Relaxed structures from a DFT study of these cases:
- Ag in place of one Co atom 0.7 Å below the Si-terminated CoSi2(111) surface
- Ag in place of one Co atom 3.8 Å below the Si-terminated CoSi2(111) surface

They can include metastable forms, forms that only their symmetry keeps from distorting, and reference structures, such as a clean host or a free molecule. Many lattices were held, and may come from another functional. Learned potentials proposed many of the starting structures, and made any amorphous part.

A slab (16 Co and 32 Si atoms), relaxed in rev-vdW-DF2 with the first 12 atoms held:
48
Lattice="7.5604 0 0 -3.7802 6.5475 0 0 0 24.3" pbc="T T F"
Si 0 2.183 5.5
Si 3.78 2.183 5.5
Si -1.89 5.456 5.5
Si 1.89 5.456 5.5
Co 1.89 1.091 6.272
Co 5.67 1.091 6.272
Co 0 4.365 6.272
Co 3.78 4.365 6.272
Si 0 0 7.043
Si 3.78 0 7.043
Si -1.89 3.274 7.043
Si 1.89 3.274 7.043
Si 1.889 1.092 8.565
Si 5.67 1.092 8.565
Si -0.001 4.365 8.565
Si 3.779 4.365 8.565
Co -0.001 0 9.363
Co 3.779 0 9.363
Co -1.891 3.274 9.363
Co 1.889 3.274 9.363
Si -0.001 2.183 10.117
Si 3.779 2.183 10.117
Si -1.891 5.457 10.117
Si 1.889 5.457 10.117
Si 3.779 0 11.677
Si 7.559 0 11.677
Si 1.889 3.274 11.677
Si 5.669 3.274 11.677
Co -0.001 2.183 12.43
Co 3.779 2.183 12.43
Co -1.892 5.456 12.43
Co 1.889 5.456 12.43
Si 1.888 1.092 13.22
Si 5.668 1.092 13.22
Si -0.002 4.365 13.22
Si 3.778 4.365 13.22
Si -0.004 2.183 14.75
Si 3.776 2.183 14.75
Si -1.894 5.457 14.75
Si 1.886 5.457 14.75
Co 1.886 1.092 15.521
Co 5.666 1.092 15.521
Co -0.004 4.366 15.521
Co 3.776 4.366 15.521
Si 3.776 0.001 16.209
Si 7.556 0.001 16.209
Si 1.886 3.275 16.209
Si 5.666 3.275 16.209

A slab (1 Ag, 15 Co and 32 Si atoms), relaxed in rev-vdW-DF2 with the first 12 atoms held:
48
Lattice="7.5604 0 0 -3.7802 6.5475 0 0 0 24.3" pbc="T T F"
Si 0 2.183 5.5
Si 3.78 2.183 5.5
Si -1.89 5.456 5.5
Si 1.89 5.456 5.5
Co 1.89 1.091 6.272
Co 5.67 1.091 6.272
Co 0 4.365 6.272
Co 3.78 4.365 6.272
Si 0 0 7.043
Si 3.78 0 7.043
Si -1.89 3.274 7.043
Si 1.89 3.274 7.043
Si 1.89 1.096 8.564
Si 5.67 1.091 8.562
Si 0.004 4.363 8.564
Si 3.776 4.363 8.564
Co 0 0 9.354
Co 3.78 0 9.354
Co -1.89 3.273 9.355
Co 1.89 3.274 9.398
Si -1.89 5.456 10.118
Si -0.005 2.179 10.163
Si 3.785 2.18 10.163
Si 1.89 5.462 10.163
Si 3.781 0 11.655
Si 7.559 0 11.655
Si 1.89 3.274 11.708
Si 5.67 3.272 11.655
Co -1.89 5.456 12.432
Co -0.023 2.169 12.488
Co 3.802 2.169 12.488
Co 1.89 5.482 12.488
Si 1.89 1.09 13.23
Si 5.67 1.091 13.231
Si -0.002 4.365 13.23
Si 3.781 4.365 13.23
Si -1.89 5.456 14.71
Si 0.046 2.209 14.775
Si 3.734 2.209 14.775
Si 1.89 5.403 14.775
Co 1.89 1.093 15.556
Co 0.001 4.364 15.557
Co 3.778 4.364 15.557
Ag 5.67 1.092 16.206
Si 1.89 3.274 16.218
Si -1.891 3.553 16.411
Si -3.539 6.408 16.411
Si -0.242 6.408 16.41

A slab (1 Ag, 15 Co and 32 Si atoms), relaxed in rev-vdW-DF2 with the first 12 atoms held:
48
Lattice="7.5604 0 0 -3.7802 6.5475 0 0 0 24.3" pbc="T T F"
Si 0 2.183 5.5
Si 3.78 2.183 5.5
Si -1.89 5.456 5.5
Si 1.89 5.456 5.5
Co 1.89 1.091 6.272
Co 5.67 1.091 6.272
Co 0 4.365 6.272
Co 3.78 4.365 6.272
Si 0 0 7.043
Si 3.78 0 7.043
Si -1.89 3.274 7.043
Si 1.89 3.274 7.043
Si 1.89 1.095 8.562
Si 5.67 1.091 8.56
Si 0.003 4.363 8.562
Si 3.777 4.363 8.562
Co -1.89 3.276 9.356
Co 1.89 3.274 9.401
Co -3.778 6.546 9.356
Co -0.002 6.546 9.356
Si -1.89 5.456 10.129
Si -0.006 2.179 10.153
Si 3.787 2.178 10.153
Si 1.89 5.464 10.153
Si 3.782 0 11.657
Si 7.559 0.001 11.657
Si 1.89 3.273 11.71
Si 5.67 3.272 11.657
Co -1.89 5.456 12.448
Co -0.023 2.169 12.477
Co 3.803 2.169 12.477
Co 1.89 5.482 12.477
Si 1.89 1.096 13.212
Si 0.004 4.362 13.212
Si 3.776 4.362 13.212
Si 5.67 1.091 13.273
Si -0.019 2.171 14.775
Si 3.798 2.171 14.775
Si -1.89 5.456 14.754
Si 1.89 5.477 14.775
Co 1.89 1.096 15.525
Co 0.004 4.362 15.525
Co 3.775 4.362 15.525
Si 1.89 3.273 16.137
Si -1.891 3.365 16.259
Si -3.701 6.501 16.259
Si -0.081 6.501 16.26
Ag 5.669 1.091 17.415

A slab (1 Ag, 15 Co and 32 Si atoms), relaxed in rev-vdW-DF2 with the first 12 atoms held:
48
Lattice="7.5604 0 0 -3.7802 6.5475 0 0 0 24.3" pbc="T T F"
Si 0 2.183 5.5
Si 3.78 2.183 5.5
Si -1.89 5.456 5.5
Si 1.89 5.456 5.5
Co 1.89 1.091 6.272
Co 5.67 1.091 6.272
Co 0 4.365 6.272
Co 3.78 4.365 6.272
Si 0 0 7.043
Si 3.78 0 7.043
Si -1.89 3.274 7.043
Si 1.89 3.274 7.043
Si 1.89 1.091 8.563
Si 5.67 1.102 8.553
Si -0.009 4.359 8.553
Si 3.789 4.36 8.553
Co 0.002 0.001 9.378
Co 3.778 0.001 9.378
Co -1.89 3.274 9.38
Co 1.89 3.271 9.379
Si 1.89 5.456 9.986
Si -0.013 2.189 10.157
Si 3.793 2.19 10.157
Si -1.89 5.442 10.157
Si 0.146 0.084 11.652
Si 3.634 0.084 11.652
Si 1.89 3.104 11.652
Si -1.89 3.273 11.674
Co 0.003 2.18 12.513
Co 3.778 2.18 12.513
Co -1.89 5.459 12.513
Ag 1.891 5.455 12.555
Si 1.89 1.09 13.375
Si 5.67 1.275 13.4
Si -0.16 4.273 13.4
Si 3.941 4.272 13.399
Si 0.016 2.173 14.891
Si 3.764 2.173 14.891
Si -1.89 5.474 14.891
Si 1.89 5.456 15.145
Co 1.89 1.091 15.681
Co 5.67 1.105 15.664
Co -0.013 4.358 15.664
Co 3.792 4.358 15.663
Si 0.017 0.009 16.383
Si 3.763 0.009 16.384
Si 1.89 3.254 16.383
Si 5.67 3.273 16.374
